Relaxed structures from a DFT study of Al on Si's site at the Si core of the basal 90° Shockley partial in SiC (P63mc)

They can include metastable forms and reference structures, such as a clean host or a free molecule. Learned potentials proposed many of the starting structures, and made any amorphous part.

The defect in the dipole's cell (AlC448Si447, charge +1), relaxed in r2SCAN:
896
Lattice="19.5527 -20.1928 -1.5565 17.7566 20.1928 1.5522 0 0 12.3107" pbc="T T T"
Si 8.976 -2.385 -0.185
C 8.89 -5.501 -0.063
C 17.573 -17.966 -0.009
Si 19.369 -17.341 -0.005
C 19.45 -15.45 -0.008
Si 15.937 -14.793 -0.006
Si 21.241 -14.824 -0.01
C 15.967 -12.905 -0.009
C 21.281 -12.922 -0.012
Si 14.204 -12.272 -0.01
Si 19.511 -12.288 -0.011
Si 24.852 -12.313 -0.019
C 14.204 -10.401 -0.013
C 19.52 -10.396 -0.011
C 24.865 -10.4 -0.014
Si 12.429 -9.786 -0.014
Si 17.742 -9.765 -0.011
Si 23.084 -9.758 -0.012
Si 28.433 -9.768 -0.016
C 12.413 -7.914 -0.02
C 17.722 -7.873 -0.011
C 23.077 -7.846 -0.01
C 28.443 -7.837 -0.009
Si 8.883 -7.349 -0.036
Si 14.172 -7.281 -0.013
Si 19.491 -7.241 -0.01
Si 24.859 -7.202 -0.01
Si 30.237 -7.219 -0.013
C 14.132 -5.405 -0.01
C 19.44 -5.351 -0.01
C 24.834 -5.288 -0.006
C 30.265 -5.301 -0.012
Si 10.646 -4.885 -0.02
Si 5.409 -4.81 -0.021
Si 15.877 -4.748 -0.008
Si 21.205 -4.707 -0.012
Si 32.087 -4.705 -0.005
Si 26.624 -4.626 0.028
C 10.654 -3.054 -0.009
C 5.49 -2.924 -0.018
C 15.777 -2.857 -0.001
C 21.093 -2.811 -0.017
C 32.171 -2.796 -0.004
Si 13.991 -2.254 0.002
Si 3.79 -2.237 0.012
Si 19.271 -2.198 -0.009
Si 30.386 -2.153 -0.006
Si 24.664 -2.125 0.005
C 13.788 -0.366 0.026
C 19.065 -0.313 -0.008
C 30.667 -0.251 -0.009
C 36.002 -0.305 -0.001
C 26.583 -2.688 0.081
C 4.052 -0.345 0.074
Si 5.932 0.244 0.124
Si 11.993 0.229 0.071
Si 27.21 0.558 0.39
Si 9.407 0.204 1.202
C 8.072 -3.025 1.362
Si 25.1 0.541 1.41
C 8.968 2.095 1.413
C 20.227 -17.98 1.537
C 22.116 -15.466 1.531
C 16.803 -15.433 1.53
Si 23.918 -14.852 1.523
Si 18.583 -14.807 1.53
C 13.324 -12.88 1.529
C 18.621 -12.912 1.528
C 23.951 -12.94 1.522
Si 16.856 -12.279 1.528
Si 22.177 -12.296 1.526
C 11.549 -10.406 1.525
C 16.859 -10.398 1.527
C 22.19 -10.395 1.527
C 27.539 -10.412 1.523
Si 9.772 -9.8 1.522
Si 15.084 -9.774 1.527
Si 20.408 -9.762 1.528
Si 25.76 -9.759 1.525
C 9.765 -7.938 1.51
C 15.064 -7.892 1.525
C 20.393 -7.862 1.529
C 25.763 -7.835 1.529
Si 11.53 -7.321 1.525
Si 16.825 -7.256 1.528
Si 22.168 -7.227 1.528
Si 27.55 -7.196 1.534
C 6.256 -5.453 1.516
C 11.511 -5.461 1.529
C 16.776 -5.371 1.53
C 22.123 -5.33 1.529
C 27.56 -5.274 1.546
Si 8.03 -4.874 1.457
Si 13.244 -4.785 1.529
Si 18.53 -4.726 1.53
Si 23.896 -4.679 1.529
Si 29.386 -4.67 1.54
C 2.887 -2.87 1.543
C 13.17 -2.895 1.541
C 18.418 -2.832 1.531
C 23.786 -2.781 1.525
C 29.459 -2.768 1.546
Si 6.373 -2.357 1.527
Si 11.398 -2.31 1.526
Si 16.614 -2.216 1.539
Si 21.946 -2.176 1.525
Si 33.124 -2.186 1.54
C 21.712 -0.292 1.515
C 33.369 -0.289 1.524
Si 19.903 0.33 1.531
Si 35.171 0.336 1.537
C 14.385 2.177 1.549
C 19.729 2.221 1.536
C 24.91 2.39 1.547
Si 5.18 2.796 1.546
Si 10.753 2.756 1.515
Si 16.156 2.821 1.543
Si 21.47 2.868 1.534
C 5.246 4.696 1.536
C 10.688 4.658 1.531
C 16.069 4.711 1.54
C 21.396 4.752 1.54
C 31.917 4.779 1.547
Si 7.055 5.306 1.509
Si 12.47 5.313 1.539
Si 17.838 5.355 1.54
Si 23.143 5.411 1.546
C 7.076 7.227 1.527
C 12.444 7.224 1.54
C 17.798 7.251 1.541
C 23.117 7.288 1.543
C 28.424 7.327 1.542
Si 10.654 7.849 1.538
Si 16.013 7.868 1.542
Si 21.339 7.891 1.542
Si 26.648 7.925 1.545
C 10.658 9.768 1.543
C 16.007 9.764 1.544
C 21.328 9.768 1.541
C 26.644 9.783 1.537
Si 14.23 10.398 1.544
Si 19.557 10.398 1.543
Si 24.866 10.389 1.538
C 14.252 12.306 1.548
C 19.571 12.288 1.545
C 24.866 12.255 1.534
Si 16.041 12.926 1.548
Si 21.347 12.901 1.542
C 21.389 14.783 1.544
Si 27.666 -2.098 1.605
C 11.157 -0.421 1.592
C 1.341 -0.317 1.554
C 16.399 -0.331 1.555
Si 3.151 0.303 1.57
Si 14.574 0.285 1.581
Si 29.936 0.395 1.573
C 3.349 2.194 1.553
C 30.082 2.286 1.566
Si 31.855 2.898 1.557
Si 26.653 3.009 1.599
C 26.66 4.859 1.571
Si 28.42 5.467 1.551
C 16.096 14.823 1.551
Si 17.893 15.448 1.552
C 18.002 17.346 1.558
Si 16.255 17.991 1.558
C 28.176 -0.24 1.748
C 6.744 -0.521 1.76
C 8.277 -0.525 2.472
Si 8.809 -2.356 2.906
Si 8.883 -7.335 3.045
C 8.879 -5.476 3.02
Si 10.619 -4.829 3.049
Si 24.684 -2.121 3.037
C 30.828 -0.253 3.044
C 24.402 -0.237 2.988
Si 22.554 0.363 3.04
Si 7.941 2.718 2.972
C 7.953 4.64 3.026
C 17.572 -17.965 3.072
Si 19.365 -17.34 3.074
C 19.449 -15.448 3.07
Si 15.948 -14.779 3.07
Si 21.239 -14.822 3.068
C 15.975 -12.897 3.068
C 21.28 -12.921 3.065
Si 14.208 -12.273 3.069
Si 19.51 -12.287 3.067
Si 24.854 -12.314 3.059
C 14.206 -10.403 3.067
C 19.519 -10.396 3.067
C 24.866 -10.401 3.064
Si 12.432 -9.791 3.064
Si 17.741 -9.766 3.067
Si 23.084 -9.758 3.066
Si 28.433 -9.767 3.064
C 12.419 -7.924 3.059
C 17.721 -7.874 3.067
C 23.077 -7.846 3.067
C 28.443 -7.836 3.073
Si 14.174 -7.282 3.063
Si 19.49 -7.242 3.068
Si 24.859 -7.204 3.067
Si 30.236 -7.215 3.078
C 14.136 -5.405 3.064
C 19.438 -5.352 3.069
C 24.834 -5.291 3.066
C 30.265 -5.295 3.089
Si 5.409 -4.815 3.066
Si 15.877 -4.745 3.069
Si 21.202 -4.708 3.067
Si 32.09 -4.705 3.08
Si 26.623 -4.628 3.072
C 5.495 -2.938 3.074
C 10.576 -2.935 3.056
C 15.775 -2.852 3.076
C 21.088 -2.814 3.065
C 32.185 -2.807 3.087
C 26.574 -2.692 3.068
Si 3.784 -2.247 3.083
Si 13.983 -2.247 3.084
Si 19.269 -2.199 3.07
Si 30.417 -2.119 3.084
C 13.704 -0.366 3.139
C 3.968 -0.349 3.114
C 19.058 -0.314 3.067
C 36.004 -0.304 3.085
Si 5.764 0.241 3.148
Si 0.506 0.321 3.099
Si 17.254 0.311 3.082
Si 32.57 0.36 3.074
C 6.066 2.131 3.069
C 11.664 2.119 3.086
C 17.073 2.204 3.079
C 22.352 2.249 3.075
C 32.709 2.253 3.084
C 27.524 2.383 3.139
Si 2.486 2.831 3.095
Si 13.455 2.781 3.089
Si 18.826 2.844 3.074
Si 24.063 2.938 3.093
Si 34.485 2.872 3.083
Si 29.273 3.006 3.099
C 13.378 4.679 3.08
C 18.741 4.73 3.077
C 24.027 4.808 3.094
C 29.297 4.855 3.083
Si 9.758 5.276 3.065
Si 15.158 5.333 3.081
Si 20.498 5.376 3.078
Si 31.067 5.441 3.086
Si 25.775 5.459 3.101
C 9.757 7.205 3.075
C 15.123 7.237 3.081
C 20.462 7.264 3.079
C 25.766 7.322 3.087
Si 7.977 7.859 3.07
Si 13.333 7.856 3.081
Si 18.682 7.879 3.08
Si 23.99 7.913 3.082
Si 29.309 7.926 3.082
C 13.333 9.764 3.084
C 18.672 9.766 3.081
C 23.982 9.777 3.078
Si 11.554 10.412 3.083
Si 16.898 10.398 3.083
Si 22.209 10.395 3.08
C 11.57 12.336 3.088
C 16.919 12.297 3.086
C 22.216 12.274 3.08
Si 13.368 12.943 3.088
Si 18.7 12.918 3.085
Si 23.99 12.873 3.073
C 13.415 14.845 3.091
C 18.753 14.808 3.089
Si 20.539 15.428 3.086
Si 15.225 15.461 3.092
C 15.331 17.361 3.095
Si 18.911 17.979 3.098
Si 11.823 0.22 3.187
Si 27.874 0.572 3.441
Si 8.34 0.214 4.294
C 8.058 -3.005 4.496
Si 29.97 0.54 4.491
C 8.795 2.081 4.503
C 20.222 -17.979 4.613
Si 22.034 -17.359 4.615
C 22.114 -15.465 4.606
C 16.8 -15.435 4.609
Si 23.917 -14.851 4.598
Si 18.581 -14.809 4.609
C 13.32 -12.888 4.607
C 18.62 -12.914 4.607
C 23.951 -12.94 4.598
Si 16.855 -12.28 4.608
Si 22.176 -12.296 4.603
C 11.549 -10.407 4.602
C 16.859 -10.398 4.607
C 22.19 -10.396 4.605
C 27.538 -10.413 4.6
Si 9.773 -9.802 4.597
Si 15.084 -9.773 4.605
Si 20.409 -9.761 4.606
Si 25.76 -9.758 4.603
C 9.766 -7.941 4.583
C 15.063 -7.89 4.604
C 20.394 -7.86 4.606
C 25.761 -7.833 4.607
Si 11.529 -7.319 4.589
Si 16.825 -7.255 4.606
Si 22.17 -7.224 4.606
Si 27.545 -7.187 4.611
C 6.257 -5.459 4.598
C 11.509 -5.456 4.582
C 16.775 -5.37 4.608
C 22.128 -5.325 4.606
C 27.536 -5.251 4.621
Si 8.021 -4.865 4.556
Si 13.25 -4.796 4.603
Si 18.529 -4.726 4.608
Si 23.905 -4.672 4.604
Si 29.339 -4.613 4.613
C 2.889 -2.864 4.624
C 13.185 -2.917 4.612
C 18.418 -2.832 4.61
C 23.814 -2.765 4.594
C 29.337 -2.631 4.612
Si 11.417 -2.363 4.626
Si 6.377 -2.297 4.61
Si 16.616 -2.217 4.615
Si 21.954 -2.172 4.598
Si 33.133 -2.18 4.617
C 1.352 -0.317 4.65
C 16.414 -0.331 4.622
C 21.703 -0.291 4.576
C 33.37 -0.286 4.62
Si 14.6 0.287 4.639
Si 19.897 0.329 4.599
Si 35.163 0.337 4.626
Si 25.104 0.394 4.577
C 3.363 2.188 4.638
C 14.401 2.18 4.622
C 19.72 2.221 4.613
C 24.951 2.292 4.621
C 30.14 2.392 4.623
Si 10.684 2.683 4.599
Si 5.2 2.781 4.63
Si 16.164 2.824 4.619
Si 21.458 2.869 4.611
Si 31.89 2.94 4.622
C 10.655 4.617 4.61
C 5.253 4.686 4.617
C 16.073 4.713 4.618
C 21.391 4.754 4.616
C 26.656 4.846 4.639
C 31.938 4.809 4.621
Si 7.062 5.292 4.588
Si 12.453 5.293 4.616
Si 17.84 5.356 4.618
Si 23.134 5.426 4.62
Si 28.419 5.457 4.629
C 7.078 7.22 4.605
C 12.436 7.213 4.618
C 17.8 7.251 4.619
C 23.112 7.298 4.62
C 28.423 7.322 4.622
Si 10.652 7.85 4.615
Si 16.014 7.868 4.619
Si 21.336 7.895 4.619
Si 26.648 7.927 4.621
C 10.658 9.768 4.62
C 16.008 9.764 4.621
C 21.326 9.771 4.619
C 26.643 9.783 4.613
Si 14.23 10.4 4.622
Si 19.556 10.398 4.621
Si 24.867 10.392 4.615
C 14.252 12.307 4.626
C 19.57 12.288 4.623
C 24.867 12.26 4.611
Si 16.042 12.927 4.626
Si 21.346 12.901 4.621
C 16.097 14.822 4.629
C 21.388 14.781 4.623
Si 17.893 15.449 4.629
C 18.004 17.348 4.636
Si 16.257 17.991 4.637
Si 27.376 -2.068 4.661
C 6.593 -0.402 4.69
Si 3.177 0.298 4.672
Si 26.658 2.99 4.657
C 11.027 -0.534 4.836
C 26.865 -0.234 4.754
C 9.485 -0.554 5.513
Si 8.976 -2.385 5.97
C 19.447 -15.451 6.149
Si 15.934 -14.795 6.145
Si 21.24 -14.825 6.147
C 15.966 -12.907 6.145
C 21.28 -12.922 6.144
Si 14.203 -12.273 6.145
Si 19.51 -12.288 6.145
Si 24.851 -12.313 6.136
C 14.203 -10.402 6.143
C 19.52 -10.397 6.145
C 24.864 -10.4 6.141
Si 12.429 -9.787 6.141
Si 17.742 -9.766 6.145
Si 23.083 -9.758 6.143
Si 28.433 -9.767 6.14
C 12.413 -7.914 6.136
C 17.722 -7.873 6.145
C 23.076 -7.847 6.145
C 28.442 -7.836 6.146
Si 8.883 -7.349 6.12
Si 14.172 -7.281 6.143
Si 19.491 -7.241 6.145
Si 24.857 -7.204 6.146
Si 30.235 -7.215 6.139
C 8.89 -5.501 6.092
C 14.132 -5.404 6.146
C 19.44 -5.35 6.146
C 24.829 -5.29 6.149
C 30.262 -5.296 6.136
Si 10.646 -4.885 6.136
Si 5.409 -4.81 6.135
Si 15.877 -4.747 6.148
Si 21.205 -4.706 6.145
Si 32.082 -4.698 6.146
C 10.654 -3.055 6.146
C 5.49 -2.924 6.138
C 21.094 -2.809 6.143
C 32.164 -2.791 6.143
Si 19.271 -2.197 6.148
Si 30.382 -2.115 6.133
C 24.246 -0.259 6.097
C 30.674 -0.222 6.086
Si 22.495 0.355 6.125
Si 32.499 0.371 6.126
C 11.691 2.12 6.142
C 22.343 2.249 6.145
Si 7.952 2.722 6.091
Si 24.055 2.948 6.14
C 7.956 4.644 6.126
C 24.023 4.814 6.149
Si 9.759 5.28 6.145
Si 7.977 7.859 6.147
C 17.564 -17.967 6.151
Si 19.364 -17.342 6.152
Si 26.617 -4.631 6.177
C 15.778 -2.856 6.154
C 26.56 -2.701 6.226
Si 13.992 -2.253 6.157
Si 3.789 -2.237 6.169
Si 24.647 -2.121 6.161
C 13.789 -0.366 6.181
C 4.052 -0.345 6.23
C 19.067 -0.312 6.152
C 35.993 -0.304 6.167
Si 11.994 0.229 6.226
Si 0.492 0.323 6.178
Si 17.248 0.311 6.165
C 6.097 2.14 6.185
C 17.071 2.203 6.161
C 32.696 2.255 6.16
C 27.503 2.371 6.201
Si 13.467 2.793 6.152
Si 18.826 2.842 6.156
Si 34.478 2.87 6.162
Si 29.259 2.958 6.164
C 13.383 4.686 6.155
C 18.742 4.729 6.157
C 29.289 4.826 6.167
Si 15.161 5.337 6.155
Si 20.499 5.376 6.157
Si 31.059 5.43 6.159
Si 25.772 5.466 6.166
C 9.758 7.207 6.152
C 15.124 7.238 6.157
C 20.463 7.264 6.158
C 25.765 7.326 6.159
Si 13.334 7.856 6.156
Si 18.682 7.879 6.159
Si 23.989 7.914 6.158
Si 29.309 7.926 6.159
C 13.334 9.762 6.159
C 18.672 9.766 6.16
C 23.981 9.777 6.155
Si 11.556 10.408 6.159
Si 16.898 10.398 6.161
Si 22.209 10.395 6.157
C 11.576 12.326 6.164
C 16.918 12.297 6.164
C 22.216 12.274 6.158
Si 13.37 12.942 6.166
Si 18.7 12.919 6.163
Si 23.991 12.87 6.153
C 13.419 14.843 6.171
C 18.753 14.81 6.167
Si 20.539 15.431 6.165
Si 15.227 15.461 6.17
C 15.336 17.361 6.174
Si 18.912 17.979 6.18
Si 5.932 0.244 6.28
Si 27.173 0.55 6.439
Si 9.407 0.204 7.357
C 8.072 -3.026 7.518
Si 25.079 0.562 7.543
Si 8.03 -4.874 7.612
Si 29.895 0.396 7.641
C 8.968 2.095 7.568
C 20.224 -17.981 7.693
Si 22.037 -17.363 7.695
C 22.115 -15.467 7.687
C 16.794 -15.436 7.686
Si 23.918 -14.852 7.678
Si 18.579 -14.809 7.686
C 13.322 -12.887 7.684
C 18.618 -12.914 7.684
C 23.951 -12.941 7.677
Si 16.852 -12.283 7.683
Si 22.177 -12.297 7.682
C 11.549 -10.408 7.681
C 16.858 -10.4 7.683
C 22.19 -10.396 7.683
C 27.539 -10.412 7.678
Si 9.772 -9.802 7.677
Si 15.084 -9.775 7.682
Si 20.408 -9.762 7.684
Si 25.76 -9.759 7.68
C 9.765 -7.939 7.666
C 15.064 -7.893 7.681
C 20.393 -7.862 7.684
C 25.762 -7.835 7.684
Si 11.53 -7.322 7.68
Si 16.825 -7.256 7.684
Si 22.169 -7.226 7.684
Si 27.549 -7.196 7.689
C 6.257 -5.453 7.671
C 11.51 -5.462 7.684
C 16.775 -5.371 7.686
C 22.124 -5.329 7.685
C 27.558 -5.273 7.698
Si 13.244 -4.785 7.684
Si 18.53 -4.726 7.686
Si 23.897 -4.677 7.687
Si 29.387 -4.676 7.69
C 2.886 -2.87 7.699
C 13.17 -2.895 7.696
C 18.418 -2.832 7.688
C 23.789 -2.777 7.691
C 29.46 -2.78 7.693
Si 6.373 -2.357 7.682
Si 11.398 -2.31 7.681
Si 16.614 -2.216 7.695
Si 21.947 -2.174 7.687
Si 33.105 -2.184 7.69
Si 27.668 -2.117 7.71
C 11.158 -0.421 7.747
C 1.34 -0.317 7.713
C 16.399 -0.331 7.712
C 21.714 -0.29 7.688
C 28.188 -0.301 7.682
C 33.311 -0.284 7.688
Si 3.151 0.303 7.727
Si 14.574 0.285 7.737
Si 19.904 0.331 7.696
Si 35.144 0.338 7.699
C 3.349 2.194 7.71
C 14.385 2.177 7.705
C 19.73 2.222 7.695
C 30.072 2.28 7.701
C 24.902 2.406 7.689
Si 5.18 2.796 7.701
Si 10.754 2.756 7.67
Si 16.156 2.821 7.7
Si 21.47 2.87 7.69
Si 31.845 2.896 7.693
Si 26.646 3.038 7.72
C 5.246 4.696 7.692
C 10.688 4.658 7.686
C 16.069 4.711 7.696
C 21.397 4.753 7.697
C 31.914 4.777 7.699
C 26.653 4.879 7.706
Si 7.055 5.306 7.664
Si 12.47 5.313 7.694
Si 17.838 5.355 7.696
Si 23.144 5.412 7.7
Si 28.42 5.465 7.701
C 7.076 7.227 7.682
C 12.444 7.224 7.696
C 17.798 7.251 7.697
C 23.118 7.289 7.699
C 28.426 7.326 7.698
Si 10.654 7.849 7.693
Si 16.013 7.868 7.698
Si 21.34 7.892 7.697
Si 26.648 7.924 7.699
C 10.658 9.768 7.697
C 16.007 9.764 7.7
C 21.328 9.768 7.697
C 26.644 9.782 7.692
Si 14.229 10.398 7.7
Si 19.557 10.398 7.699
Si 24.866 10.389 7.694
C 14.252 12.306 7.705
C 19.571 12.288 7.701
C 24.866 12.255 7.69
Si 16.041 12.927 7.704
Si 21.347 12.901 7.698
C 16.095 14.823 7.709
C 21.389 14.783 7.7
Si 17.892 15.449 7.708
C 18 17.347 7.716
Si 16.252 17.991 7.715
C 6.745 -0.521 7.915
C 8.277 -0.526 8.627
Si 8.809 -2.356 9.061
Si 7.941 2.718 9.127
C 17.562 -17.967 9.226
Si 19.362 -17.341 9.228
C 19.445 -15.45 9.225
Si 15.939 -14.789 9.226
Si 21.238 -14.823 9.223
C 15.968 -12.905 9.224
C 21.279 -12.922 9.221
Si 14.204 -12.276 9.224
Si 19.508 -12.288 9.223
Si 24.854 -12.315 9.214
C 14.205 -10.405 9.222
C 19.519 -10.397 9.222
C 24.866 -10.402 9.219
Si 12.431 -9.791 9.219
Si 17.741 -9.767 9.222
Si 23.085 -9.758 9.221
Si 28.432 -9.767 9.22
C 12.419 -7.924 9.214
C 17.721 -7.875 9.223
C 23.079 -7.845 9.222
C 28.442 -7.837 9.228
Si 8.883 -7.336 9.2
Si 14.174 -7.282 9.218
Si 19.49 -7.242 9.223
Si 24.861 -7.202 9.222
Si 30.236 -7.22 9.232
C 8.879 -5.477 9.175
C 14.135 -5.406 9.219
C 19.439 -5.352 9.225
C 24.839 -5.287 9.222
C 30.263 -5.303 9.243
Si 5.41 -4.816 9.221
Si 10.619 -4.829 9.204
Si 15.876 -4.746 9.225
Si 21.203 -4.709 9.223
Si 32.084 -4.705 9.233
Si 26.631 -4.623 9.229
C 5.495 -2.938 9.229
C 10.576 -2.935 9.211
C 15.774 -2.853 9.231
C 21.088 -2.815 9.223
C 32.165 -2.796 9.241
C 26.599 -2.675 9.228
Si 3.785 -2.247 9.238
Si 13.982 -2.247 9.24
Si 19.269 -2.199 9.227
Si 30.38 -2.155 9.244
Si 24.706 -2.124 9.198
C 19.058 -0.315 9.227
C 35.991 -0.304 9.239
C 24.47 -0.227 9.165
C 30.658 -0.249 9.231
Si 17.253 0.311 9.24
Si 22.572 0.371 9.207
Si 32.526 0.376 9.234
C 6.066 2.131 9.224
C 11.664 2.119 9.241
C 17.075 2.204 9.236
C 22.361 2.252 9.233
C 32.68 2.255 9.241
Si 13.455 2.781 9.244
Si 18.828 2.845 9.232
Si 24.072 2.943 9.247
Si 34.475 2.872 9.239
Si 29.24 2.981 9.219
C 7.953 4.64 9.182
C 13.378 4.68 9.235
C 18.743 4.731 9.234
C 29.296 4.836 9.239
Si 9.758 5.276 9.22
Si 15.157 5.334 9.236
Si 20.5 5.377 9.234
Si 31.059 5.434 9.235
C 9.757 7.205 9.23
C 15.122 7.237 9.236
C 20.463 7.265 9.236
C 25.768 7.321 9.243
Si 7.977 7.859 9.225
Si 13.333 7.857 9.237
Si 18.682 7.879 9.236
Si 23.992 7.912 9.238
Si 29.309 7.924 9.237
C 13.332 9.764 9.239
C 18.672 9.766 9.237
C 23.983 9.776 9.233
Si 11.554 10.412 9.237
Si 16.898 10.398 9.238
Si 22.21 10.395 9.235
C 11.569 12.337 9.241
C 16.919 12.297 9.242
C 22.217 12.274 9.236
Si 13.366 12.945 9.242
Si 18.7 12.918 9.241
Si 23.99 12.872 9.229
C 13.41 14.85 9.245
C 18.753 14.809 9.244
Si 20.539 15.428 9.242
Si 15.22 15.464 9.246
C 13.703 -0.366 9.294
C 3.97 -0.349 9.268
Si 5.766 0.241 9.303
Si 11.823 0.22 9.342
Si 0.501 0.321 9.254
Al 27.523 0.545 9.269
C 27.492 2.447 9.252
C 24.031 4.809 9.251
Si 25.78 5.459 9.255
C 15.318 17.367 9.251
Si 18.91 17.979 9.254
Si 8.34 0.214 10.449
C 9.766 -7.941 10.738
Si 11.529 -7.319 10.744
C 11.509 -5.456 10.737
Si 8.021 -4.865 10.711
C 8.058 -3.005 10.651
C 23.824 -2.764 10.749
C 21.717 -0.292 10.732
C 8.795 2.081 10.658
Si 7.062 5.292 10.744
C 20.224 -17.979 10.765
Si 22.035 -17.359 10.768
C 22.115 -15.465 10.76
C 16.796 -15.436 10.765
Si 23.917 -14.851 10.753
Si 18.58 -14.809 10.764
C 13.32 -12.89 10.764
C 18.619 -12.914 10.762
C 23.951 -12.94 10.753
Si 16.853 -12.282 10.763
Si 22.177 -12.296 10.758
C 11.549 -10.408 10.758
C 16.858 -10.4 10.761
C 22.19 -10.395 10.76
C 27.538 -10.414 10.755
Si 9.773 -9.803 10.752
Si 15.084 -9.773 10.76
Si 20.409 -9.761 10.761
Si 25.76 -9.758 10.758
C 15.063 -7.891 10.759
C 20.395 -7.86 10.761
C 25.761 -7.834 10.762
Si 16.825 -7.256 10.761
Si 22.172 -7.224 10.761
Si 27.544 -7.189 10.767
C 6.257 -5.459 10.753
C 16.774 -5.371 10.763
C 22.131 -5.325 10.761
C 27.538 -5.252 10.78
Si 13.25 -4.796 10.758
Si 18.529 -4.726 10.763
Si 23.909 -4.671 10.759
Si 29.345 -4.634 10.773
C 2.889 -2.864 10.778
C 13.184 -2.917 10.767
C 18.416 -2.834 10.765
C 29.352 -2.669 10.781
Si 11.417 -2.363 10.781
Si 6.377 -2.298 10.765
Si 16.615 -2.217 10.77
Si 21.96 -2.175 10.754
Si 33.123 -2.186 10.772
Si 27.435 -2.077 10.831
C 6.594 -0.402 10.845
C 1.355 -0.318 10.8
C 16.411 -0.331 10.777
C 33.338 -0.285 10.77
Si 3.178 0.298 10.825
Si 14.599 0.287 10.794
Si 19.903 0.33 10.755
Si 35.155 0.336 10.776
Si 25.175 0.417 10.766
Si 30.114 0.532 10.777
C 3.363 2.188 10.792
C 14.401 2.18 10.777
C 19.727 2.221 10.769
C 24.967 2.297 10.782
C 30.072 2.342 10.785
Si 10.684 2.683 10.754
Si 5.201 2.781 10.785
Si 16.163 2.824 10.774
Si 21.466 2.87 10.769
Si 31.873 2.928 10.781
Si 26.672 2.992 10.813
C 10.655 4.618 10.765
C 5.253 4.686 10.772
C 16.073 4.713 10.773
C 21.395 4.754 10.773
C 26.659 4.848 10.802
C 31.917 4.792 10.779
Si 12.452 5.293 10.771
Si 17.84 5.357 10.773
Si 23.139 5.424 10.778
Si 28.422 5.452 10.785
C 7.078 7.22 10.76
C 12.435 7.213 10.773
C 17.8 7.252 10.774
C 23.114 7.296 10.776
C 28.426 7.318 10.777
Si 10.652 7.85 10.77
Si 16.014 7.869 10.775
Si 21.338 7.894 10.775
Si 26.65 7.922 10.779
C 10.658 9.769 10.774
C 16.007 9.764 10.776
C 21.327 9.77 10.774
C 26.644 9.779 10.77
Si 14.23 10.4 10.777
Si 19.556 10.398 10.776
Si 24.868 10.39 10.771
C 14.251 12.309 10.78
C 19.571 12.288 10.778
C 24.867 12.259 10.767
Si 16.041 12.928 10.78
Si 21.346 12.9 10.776
C 16.094 14.825 10.783
C 21.388 14.781 10.778
Si 17.892 15.45 10.784
C 17.999 17.35 10.791
Si 16.25 17.992 10.79
C 11.027 -0.534 10.991
C 27.1 -0.221 10.981
C 9.485 -0.554 11.668
C 24.29 -0.26 12.247
Si 7.953 2.722 12.246
Si 0.497 0.322 12.326
Si 17.247 0.311 12.318
Si 22.518 0.356 12.274
Si 32.539 0.371 12.315
C 6.097 2.14 12.34
C 11.69 2.12 12.297
C 17.072 2.203 12.315
C 22.355 2.248 12.301
C 32.684 2.253 12.317
Si 13.467 2.793 12.307
Si 18.827 2.842 12.31
Si 24.068 2.944 12.308
Si 34.479 2.871 12.319
C 7.956 4.644 12.281
C 13.383 4.686 12.31
C 18.742 4.729 12.312
C 24.028 4.809 12.31
C 29.29 4.821 12.326
Si 9.759 5.28 12.3
Si 15.16 5.337 12.311
Si 20.5 5.376 12.312
Si 31.056 5.429 12.323
Si 25.779 5.456 12.332
C 9.758 7.208 12.308
C 15.124 7.238 12.313
C 20.463 7.264 12.313
C 25.768 7.319 12.32
Si 7.977 7.859 12.302
Si 13.334 7.855 12.311
Si 18.682 7.879 12.314
Si 23.991 7.911 12.315
Si 29.308 7.925 12.315
C 13.334 9.762 12.314
C 18.672 9.766 12.315
C 23.983 9.775 12.311
Si 11.556 10.407 12.315
Si 16.898 10.398 12.316
Si 22.21 10.394 12.313
C 11.575 12.325 12.32
C 16.918 12.297 12.319
C 22.217 12.273 12.313
Si 13.37 12.941 12.32
Si 18.7 12.919 12.318
Si 23.991 12.869 12.308
C 13.417 14.845 12.324
C 18.753 14.81 12.321
Si 20.539 15.431 12.32
Si 15.225 15.462 12.325
C 15.329 17.364 12.329
Si 18.912 17.979 12.333
C 27.503 2.375 12.384
Si 29.244 2.958 12.36
